Relaxed point defects in InSi2N3 (Cmc21)

Each is one defect in a periodic cell, named by the atoms that it adds and removes. Nearby atoms may have rearranged, and its site needn't be the most stable one. Unless it was free, the lattice is the bulk crystal's, which may come from another functional.

One N vacancy (In16N47Si32, net moment 1 μB), relaxed in r2SCAN:
95
Lattice="9.6093 5.6966 0 -19.2186 0 0 0 -5.6966 10.0581" pbc="T T T"
N -12.13 2.137 0.623
N -7.089 2.137 0.623
N -2.647 2.16 0.619
N 2.647 2.16 0.619
N -7.295 4.982 0.611
N -2.252 4.977 0.631
N 2.252 4.977 0.631
N 7.295 4.982 0.611
In 0 3.645 1.187
In -14.398 0.916 1.253
In -4.82 0.916 1.253
In -9.609 3.77 1.257
Si -11.286 0.778 1.446
Si -7.933 0.778 1.446
Si -1.722 0.825 1.429
Si 1.722 0.825 1.429
Si -6.498 3.627 1.447
Si 6.498 3.627 1.447
Si -3.149 3.65 1.449
Si 3.149 3.65 1.449
N -9.609 0.795 1.454
N -4.825 3.645 1.486
N 4.825 3.645 1.486
N -11.863 0.722 3.144
N -7.356 0.722 3.144
N -2.347 0.704 3.149
N 2.347 0.704 3.149
N -7.093 3.562 3.14
N -2.545 3.57 3.139
N 2.545 3.57 3.139
N 7.093 3.562 3.14
In 0 1.892 3.618
In -14.428 -0.89 3.765
In -4.791 -0.89 3.765
In -9.609 1.977 3.78
Si -1.684 -0.764 3.948
Si 1.684 -0.764 3.948
N 0 -0.662 3.853
Si -11.295 -0.778 3.956
N -9.609 -0.795 3.972
Si -7.923 -0.778 3.956
Si -6.499 2.075 3.962
N -4.82 2.103 3.981
Si -3.138 2.078 3.965
Si 3.138 2.078 3.965
N 4.82 2.103 3.981
Si 6.499 2.075 3.962
N -11.868 -0.709 5.658
N -7.351 -0.709 5.658
N -2.253 -0.717 5.65
N 2.253 -0.717 5.65
N -7.076 2.135 5.66
N -2.54 2.141 5.658
N 2.54 2.141 5.658
N 7.076 2.135 5.66
In -9.609 -2.018 6.191
In -4.805 0.908 6.274
In 4.805 0.908 6.274
In 0 -1.995 6.384
Si -16.096 -2.061 6.467
N -14.413 -2.068 6.485
Si -12.73 -2.059 6.474
Si -6.488 -2.059 6.474
N -4.805 -2.068 6.485
Si -3.123 -2.061 6.467
Si -11.292 0.785 6.485
N -9.609 0.815 6.538
Si -7.927 0.785 6.485
Si -1.681 0.78 6.465
N 0 0.787 6.476
Si 1.681 0.78 6.465
N -12.134 -2.126 8.163
N -7.085 -2.126 8.163
N -2.538 -2.128 8.161
N 2.538 -2.128 8.161
N -7.344 0.73 8.183
N -2.249 0.719 8.169
N 2.249 0.719 8.169
N 7.344 0.73 8.183
In -9.609 -3.723 8.774
In -4.808 -0.894 8.798
In 4.808 -0.894 8.798
In 0 -3.963 8.955
Si -16.064 -3.609 8.978
N -14.386 -3.602 8.972
Si -12.71 -3.622 8.985
Si -6.509 -3.622 8.985
N -4.833 -3.602 8.972
Si -3.154 -3.609 8.978
Si -11.308 -0.78 8.998
Si -7.911 -0.78 8.998
Si -1.683 -0.782 8.989
N 0 -0.806 8.99
Si 1.683 -0.782 8.989
N -9.609 -0.731 9.042
